Relaxed structures: Fm-3m KI(100) on P3221 SiO2(01-11)

4 cells of KI(100) on 3 of SiO2(01-11), with [01-1] along [10-1-1]; the film is strained by +4.2% and −2.5% in the plane and +0.1% along its normal. The learned potential PET-MAD placed the film on the substrate, for up to three pairs of terminations. DFT then relaxed up to 6 Å on each side of the interface, with the rest of the substrate held and the rest of the film rigid, and the same atoms of each slab alone.

The interface (24 I, 24 K, 108 O and 54 Si atoms), relaxed in r2SCAN+rVV10:
210
Lattice="7.311 6.8404 0 -7.311 6.8404 0 0 0 51.84" pbc="T T F"
O -1.329 5.478 6.506
O 3.545 5.478 6.506
O 1.108 12.318 6.506
O -3.066 3.472 7.305
O 1.808 3.472 7.305
O -0.629 10.313 7.305
Si -2.143 4.816 7.62
Si 2.731 4.816 7.62
Si 0.294 11.656 7.62
O -0.113 1.616 7.77
O -2.55 8.456 7.77
O 2.324 8.456 7.77
Si 1.31 2.265 8.19
Si -1.127 9.106 8.19
Si 3.747 9.106 8.19
O -5.008 7.83 8.318
O -0.134 7.83 8.318
O 4.74 7.83 8.318
O -3.228 5.864 8.409
O 1.646 5.864 8.409
O -0.791 12.705 8.409
Si -3.504 7.403 8.475
Si 1.37 7.403 8.475
Si 6.244 7.403 8.475
O -1.294 4.306 8.978
O 3.58 4.306 8.978
O 1.143 11.146 8.978
O 1.1 2.708 9.751
O -1.337 9.549 9.751
O 3.537 9.549 9.751
O -0.722 0.84 10.421
O -3.159 7.68 10.421
O 1.715 7.68 10.421
Si -1.28 4.703 10.509
Si 3.594 4.703 10.509
Si 1.157 11.543 10.509
O -5.162 5.973 10.793
O -0.288 5.973 10.793
O 4.586 5.973 10.793
Si 0.173 2.236 10.943
Si -2.264 9.077 10.943
Si 2.61 9.077 10.943
O -2.695 5.136 11.144
O 2.179 5.136 11.144
O -0.258 11.976 11.144
O -0.857 3.386 11.372
Si -3.714 6.329 11.363
Si 1.16 6.329 11.363
Si 6.034 6.329 11.363
O -3.294 10.226 11.372
O 1.58 10.226 11.372
O 1.107 1.922 12.198
O -1.33 8.762 12.198
O 3.544 8.762 12.198
O -3.767 6.646 12.939
O 1.107 6.646 12.939
O 5.981 6.646 12.939
Si 1.132 2.183 13.794
Si -1.305 9.024 13.794
Si 3.569 9.024 13.794
O -0.762 5.115 13.942
O 4.112 5.115 13.942
O 1.675 11.955 13.942
O -2.782 3.445 14.114
O 2.092 3.444 14.114
O -0.345 10.285 14.114
Si -4.701 6.402 14.229
Si 0.173 6.402 14.229
Si 5.047 6.402 14.229
O -0.345 2.519 14.344
O -2.782 9.36 14.344
O 2.092 9.36 14.344
O -5.636 7.689 14.517
O -0.762 7.689 14.517
O 4.112 7.689 14.517
Si -1.305 3.78 14.665
Si 3.569 3.78 14.665
Si 1.132 10.621 14.665
O -3.767 6.158 15.52
O 1.107 6.158 15.52
O 5.981 6.158 15.52
O -1.33 4.042 16.26
O 3.544 4.042 16.26
O 1.107 10.882 16.26
Si -3.742 6.419 17.115
Si 1.132 6.419 17.115
Si 6.006 6.419 17.115
O 1.675 2.51 17.264
O -0.762 9.351 17.264
O 4.112 9.351 17.264
O -0.345 0.84 17.436
O -2.782 7.68 17.436
O 2.092 7.68 17.436
Si -2.264 3.797 17.551
Si 2.61 3.797 17.551
Si 0.173 10.638 17.551
O -5.219 6.755 17.666
O -0.345 6.755 17.666
O 4.529 6.755 17.666
O -3.199 5.085 17.838
O 1.675 5.085 17.838
O -0.762 11.925 17.838
Si 1.132 1.176 17.986
Si -1.305 8.016 17.986
Si 3.569 8.016 17.986
O -1.33 3.553 18.841
O 3.544 3.553 18.841
O 1.107 10.393 18.841
O 1.107 1.437 19.582
O -1.33 8.277 19.582
O 3.544 8.277 19.582
Si 3.571 3.811 20.439
Si -1.303 3.858 20.423
O 1.597 6.76 20.412
Si 1.168 10.661 20.441
O -3.094 6.708 20.622
O 6.497 6.777 20.575
O 4.563 5.045 20.734
O -5.15 5.064 20.723
O -0.31 5.061 20.696
Si 2.56 7.988 20.828
Si 0.243 1.092 20.881
Si -2.235 8.055 20.901
O -2.754 4.117 21.028
O 2.093 4.181 20.966
O -0.297 11.032 20.989
O -3.256 9.288 21.136
O 1.709 9.32 21.166
Si 1.153 5.464 21.269
Si -1.304 12.248 21.342
O -0.738 2.486 21.381
Si -3.71 5.415 21.366
O 3.426 7.521 22.098
O -6.045 7.618 22.054
O -1.271 7.974 22.177
O 1.122 5.814 22.826
O -3.732 5.697 22.929
O 6.003 5.724 22.901
Si -1.13 2.705 23.207
O -0.801 4.222 23.414
O 4.657 9.234 23.504
Si 3.665 7.941 23.643
Si -6.001 7.977 23.649
O 2.217 2.452 23.797
O 4.046 4.286 23.842
Si -1.227 8.087 23.804
O -0.224 1.611 23.926
O 1.76 11.033 23.96
Si 0.173 5.399 24.113
O -0.15 9.224 24.214
Si 5.201 5.397 24.314
O 2.302 8.43 24.342
Si -4.51 5.428 24.355
O -0.842 6.649 24.357
O -2.669 8.551 24.365
O -5.515 6.751 24.528
O 4.281 6.769 24.527
Si -3.726 9.756 24.512
Si 1.312 9.677 24.667
O 0.863 4.93 25.413
O -1.263 11.75 25.503
O -3.626 5.196 25.602
K -1.493 4.218 26.782
I 3.019 3.081 26.921
K 2.191 6.493 26.953
I 1.677 9.88 27.124
K -4.744 6.595 27.531
I 6.313 7.763 27.81
K -1.308 11.164 27.901
I -1.27 7.346 27.983
I 2.376 7.081 31.025
I -4.97 7.084 31.138
K 5.989 7.277 31.196
K 2.196 3.675 31.3
I -1.39 3.822 31.277
K -1.292 7.21 31.288
K 2.356 10.493 31.333
I -1.348 10.664 31.303
K -1.337 3.742 34.742
I 2.319 3.742 34.742
K -4.992 7.162 34.742
I -1.337 7.162 34.742
K 2.319 7.162 34.742
I 5.974 7.162 34.742
K -1.337 10.582 34.742
I 2.319 10.582 34.742
I -1.337 3.742 38.254
K 2.319 3.742 38.254
I -4.992 7.162 38.254
K -1.337 7.162 38.254
I 2.319 7.162 38.254
K 5.974 7.162 38.254
I -1.337 10.582 38.254
K 2.319 10.582 38.254
I 2.318 3.748 41.741
I -1.337 7.168 41.741
I 5.974 7.168 41.741
I 2.318 10.589 41.741
K -1.329 3.747 41.766
K -4.984 7.167 41.766
K 2.327 7.167 41.766
K -1.329 10.587 41.766
K 2.328 3.747 45.209
K -1.327 7.167 45.209
K 5.984 7.167 45.209
K 2.328 10.587 45.209
I -1.331 3.749 45.273
I -4.986 7.169 45.273
I 2.325 7.169 45.273
I -1.331 10.589 45.273

The strained slab of Fm-3m KI(100) alone (24 I and 24 K atoms), relaxed in r2SCAN+rVV10:
48
Lattice="7.311 6.8404 0 -7.311 6.8404 0 0 0 30.72" pbc="T T F"
K -1.356 3.737 6.65
I 2.298 3.739 6.585
K -5.011 7.157 6.65
I -1.358 7.159 6.585
K 2.299 7.157 6.65
I 5.953 7.159 6.585
K -1.356 10.577 6.65
I 2.298 10.58 6.585
I -1.358 3.735 10.117
K 2.298 3.733 10.092
I -5.013 7.155 10.117
K -1.357 7.153 10.092
I 2.298 7.155 10.117
K 5.954 7.154 10.092
I -1.358 10.575 10.117
K 2.298 10.574 10.092
K -1.36 3.732 13.604
I 2.296 3.732 13.604
K -5.016 7.152 13.604
I -1.36 7.152 13.604
K 2.296 7.152 13.604
I 5.951 7.152 13.604
K -1.36 10.572 13.604
I 2.296 10.572 13.604
I -1.36 3.732 17.115
K 2.296 3.732 17.115
I -5.016 7.152 17.115
K -1.36 7.152 17.115
I 2.296 7.152 17.115
K 5.951 7.152 17.115
I -1.36 10.572 17.115
K 2.296 10.572 17.115
K -1.352 3.736 20.628
I 2.295 3.738 20.603
K -5.007 7.157 20.628
I -1.36 7.158 20.603
K 2.304 7.157 20.628
I 5.951 7.158 20.603
K -1.352 10.577 20.628
I 2.295 10.579 20.603
I -1.354 3.739 24.135
K 2.305 3.736 24.07
I -5.009 7.159 24.135
K -1.351 7.157 24.07
I 2.302 7.159 24.135
K 5.96 7.157 24.07
I -1.354 10.579 24.135
K 2.305 10.577 24.07
